Relaxed crystal structures

SnWO4 (P213), relaxed in HSE06:
{"group": "P2_13", "cell": {"a": 7.595}, "sites": [["Sn", "4a", 0.8226, 0.8226, 0.8226], ["W", "4a", 0.1656, 0.1656, 0.1656], ["O", "4a", 0.2979, 0.2979, 0.2979], ["O", "12b", 0.8531, 0.7661, 0.5453]]}

TlReO4 (I41/a), relaxed in HSE06:
{"group": "I4_1/a", "origin": 2, "cell": {"a": 5.959, "c": 13.18}, "sites": [["Tl", "4b", 0, 0.25, 0.625], ["Re", "4a", 0, 0.25, 0.125], ["O", "16f", 0.112, 0.0409, 0.1995]]}

TaSbO4 (Pna21), relaxed in HSE06:
{"group": "Pna2_1", "cell": {"a": 5.553, "b": 4.969, "c": 11.885}, "sites": [["Sb", "4a", 0.9828, 0.056, 0.005], ["Ta", "4a", 0.3741, 0.0051, 0.2558], ["O", "4a", 0.3265, 0.1649, 0.1038], ["O", "4a", 0.1134, 0.7396, 0.2114], ["O", "4a", 0.0855, 0.225, 0.3107], ["O", "4a", 0.3385, 0.8355, 0.415]]}

TaAsO4 (Pna21), relaxed in HSE06:
{"group": "Pna2_1", "cell": {"a": 5.469, "b": 4.944, "c": 11.849}, "sites": [["As", "4a", 0.93, 0.0934, 0.005], ["Ta", "4a", 0.3841, 0.0141, 0.2569], ["O", "4a", 0.3482, 0.1624, 0.1069], ["O", "4a", 0.1367, 0.7297, 0.2232], ["O", "4a", 0.0955, 0.2169, 0.3188], ["O", "4a", 0.357, 0.8266, 0.4269]]}

BiAsO4 (P21/c), relaxed in HSE06:
{"group": "P2_1/n", "cell": {"a": 6.898, "b": 7.331, "c": 6.741, "beta": 105.62}, "sites": [["Bi", "4e", 0.2848, 0.1231, 0.0882], ["As", "4e", 0.296, 0.1674, 0.61], ["O", "4e", 0.2624, 1.0148, 0.4199], ["O", "4e", 0.3863, 0.3599, 0.5282], ["O", "4e", 0.4714, 0.0982, 0.8292], ["O", "4e", 0.1072, 0.2087, 0.7166]]}

TaSbO4 (P21/c), relaxed in HSE06:
{"group": "P2_1/a", "cell": {"a": 13.208, "b": 5.113, "c": 5.351, "beta": 106.23}, "sites": [["Sb", "4e", 0.1578, 0.2911, 0.1688], ["Ta", "4e", 0.0726, 0.7686, 0.6129], ["O", "4e", 0.0071, 0.0569, 0.7287], ["O", "4e", 0.0703, 0.4434, 0.3879], ["O", "4e", 0.1392, 0.6021, 0.9394], ["O", "4e", 0.203, 0.9152, 0.5993]]}

SbAsO4 (C2221), relaxed in HSE06:
{"group": "C222_1", "cell": {"a": 8.825, "b": 5.534, "c": 8.002}, "sites": [["Sb", "4b", 0, 0.0501, 0.25], ["As", "4a", 0.327, 0, 0], ["O", "8c", 0.2285, 0.1207, 0.1564], ["O", "8c", 0.4474, 0.2195, 0.9325]]}

HfTeO4 (Pna21), relaxed in r2SCAN:
{"group": "Pna2_1", "cell": {"a": 5.59, "b": 4.82, "c": 11.872}, "sites": [["Te", "4a", 0.9274, 0.0401, 0.005], ["Hf", "4a", 0.3958, 0.0077, 0.2588], ["O", "4a", 0.3027, 0.1603, 0.1052], ["O", "4a", 0.1969, 0.676, 0.2212], ["O", "4a", 0.0855, 0.1614, 0.35], ["O", "4a", 0.3834, 0.831, 0.4316]]}

PbWO4 (P21/m), relaxed in HSE06:
{"group": "P2_1/m", "cell": {"a": 5.801, "b": 7.711, "c": 5.951, "beta": 101.88}, "sites": [["Pb", "2e", 0.1502, 0.25, 0.1578], ["W", "2e", 0.7313, 0.25, 0.5937], ["O", "2e", 0.4192, 0.25, 0.5153], ["O", "2e", 0.8452, 0.25, 0.3378], ["O", "4f", 0.1669, 0.5683, 0.2341]]}

SbAsO4 (P21/c), relaxed in HSE06:
{"group": "P2_1/n", "cell": {"a": 7.142, "b": 7.504, "c": 6.805, "beta": 108.84}, "sites": [["Sb", "4e", 0.2927, 0.084, 0.1193], ["As", "4e", 0.2916, 0.1742, 0.5995], ["O", "4e", 0.26, 1.0272, 0.4019], ["O", "4e", 0.3756, 0.3648, 0.5159], ["O", "4e", 0.4849, 0.0973, 0.8042], ["O", "4e", 0.1109, 0.204, 0.6944]]}

SbAsO4 (Pnma), relaxed in r2SCAN:
{"group": "Pnma", "cell": {"a": 11.146, "b": 6.991, "c": 4.851}, "sites": [["Sb", "4c", 0.849, 0.25, 0.7309], ["As", "4c", 0.0552, 0.25, 0.2093], ["O", "4c", 0.9135, 0.25, 0.3454], ["O", "4c", 0.0198, 0.25, 0.8649], ["O", "8d", 0.1382, 0.0581, 0.2817]]}

GeTeO4 (P21/m), relaxed in HSE06:
{"group": "P2_1/m", "cell": {"a": 5.765, "b": 6.775, "c": 4.948, "beta": 97.74}, "sites": [["Te", "2e", 0.21, 0.25, 0.1742], ["Ge", "2e", 0.5986, 0.25, 0.7282], ["O", "2e", 0.3139, 0.25, 0.828], ["O", "2e", 0.5189, 0.25, 0.3687], ["O", "4f", 0.7719, 0.0489, 0.8264]]}
